Relaxed surfaces of Nb3V5O20 (P4)

Miller indices refer to the conventional cell with roughly a = 6.5 Å, c = 8.1 Å. A slab's termination, or an adsorbate's site, needn't be the most stable one. Unless it was free, the lattice is the bulk crystal's, which may come from another functional.

A (100) slab (6 Nb, 40 O and 10 V atoms), relaxed in r2SCAN+rVV10 with the first 24 atoms held:
56
Lattice="6.5428 0 0 0 8.173 0 0 0 27.3582" pbc="T T F"
O 4.615 1.061 11.627
O 4.611 5.187 11.693
Nb 0 0.762 12.005
V 3.271 2.03 12.005
O 0 3.083 12.005
Nb 0 4.854 12.005
V 3.271 6.192 12.005
O 0 7.171 12.005
O 1.932 5.187 12.318
O 1.927 1.061 12.384
O 3.65 2.986 13.364
O 3.556 7.108 13.425
O 6.164 1.061 13.933
O 6.231 5.187 13.937
O 1.359 2.986 14.898
O 1.42 7.108 14.992
O 3.271 0.827 15.277
V 0 2.03 15.277
Nb 3.271 3.368 15.277
O 3.271 5.105 15.277
V 0 6.192 15.277
V 3.271 7.393 15.277
O 5.123 7.108 15.562
O 5.184 2.986 15.655
O 6.396 4.872 7.388
O 3.431 3.894 7.665
O 0.021 7.829 7.799
O 1.349 2.212 7.92
O 3.172 0.397 8.224
O 1.92 6.144 8.347
V 0.086 1.193 8.49
O 5.137 2.026 8.509
V 0.037 5.96 8.49
Nb 3.202 2.491 8.58
O 4.731 6.327 8.781
V 3.22 7.054 8.908
O 0.48 0.944 10.131
O 0.193 5.189 10.086
O 2.969 2.882 10.516
O 2.913 7.231 10.665
O 0.384 1.009 16.609
O 0.35 5.12 16.588
O 3.04 7.096 17.076
O 2.969 2.98 17.182
Nb 0.036 4.956 18.439
Nb 0.029 0.866 18.467
O 0.031 3.191 18.64
O 4.7 5.281 18.598
V 3.236 6.273 18.648
O 6.516 7.272 18.648
O 4.717 1.258 18.677
V 3.203 2.177 18.749
O 1.779 5.36 19.093
O 1.758 1.219 19.17
O 3.464 7.307 19.811
O 3.383 3.227 19.905

A (100) slab (9 Nb, 60 O and 15 V atoms), relaxed in r2SCAN+rVV10 with the first 32 atoms held:
84
Lattice="6.5428 0 0 0 8.173 0 0 0 33.901" pbc="T T F"
O 3.65 2.986 13.364
O 3.556 7.108 13.425
O 6.164 1.061 13.933
O 6.231 5.187 13.937
O 1.359 2.986 14.898
O 1.42 7.108 14.992
O 3.271 0.827 15.277
V 0 2.03 15.277
Nb 3.271 3.368 15.277
O 3.271 5.105 15.277
V 0 6.192 15.277
V 3.271 7.393 15.277
O 5.123 7.108 15.562
O 5.184 2.986 15.655
O 0.379 1.061 16.621
O 0.312 5.187 16.616
O 2.986 7.108 17.128
O 2.893 2.986 17.19
O 4.615 1.061 18.169
O 4.611 5.187 18.236
Nb 0 0.762 18.548
V 3.271 2.03 18.548
O 0 3.083 18.548
Nb 0 4.854 18.548
V 3.271 6.192 18.548
O 0 7.171 18.548
O 1.927 1.061 18.927
O 1.932 5.187 18.86
O 3.65 2.986 19.907
O 3.556 7.108 19.968
O 6.164 1.061 20.476
O 6.231 5.187 20.48
O 6.375 4.959 7.31
O 3.435 3.918 7.614
O 0.024 7.84 7.725
O 1.356 2.227 7.937
O 3.149 0.406 8.342
O 1.911 6.159 8.349
O 5.15 2.036 8.438
V 0.033 6.021 8.43
V 0.088 1.192 8.47
Nb 3.221 2.527 8.553
O 4.738 6.368 8.811
V 3.205 7.048 8.981
O 0.181 5.207 10.048
O 0.424 0.883 10.107
O 3.032 2.954 10.466
O 2.86 7.157 10.726
O 4.612 1.04 11.628
O 4.562 5.18 11.726
O 6.493 3.069 11.944
Nb 6.526 4.848 11.907
Nb 0.01 0.756 12.026
V 3.311 2.081 11.956
V 3.224 6.136 12.091
O 0.016 7.168 12.072
O 1.95 1.154 12.33
O 1.914 5.1 12.366
O 1.374 2.986 21.443
O 1.427 7.144 21.51
O 3.304 0.85 21.815
V 0.015 2.045 21.784
V 0.02 6.231 21.761
Nb 3.287 3.349 21.887
O 3.292 5.087 21.851
V 3.281 7.414 21.867
O 5.175 7.135 22.084
O 5.239 3.017 22.179
O 0.384 1.035 23.144
O 0.376 5.171 23.099
O 3.068 7.131 23.637
O 3.008 2.967 23.775
Nb 0.062 4.978 24.935
Nb 0.054 0.881 24.997
O 0.063 3.21 25.122
O 4.719 5.28 25.135
V 3.265 6.272 25.208
O 6.538 7.283 25.162
O 4.75 1.266 25.294
V 3.23 2.172 25.353
O 1.804 5.364 25.62
O 1.774 1.22 25.739
O 3.49 7.288 26.386
O 3.388 3.232 26.502
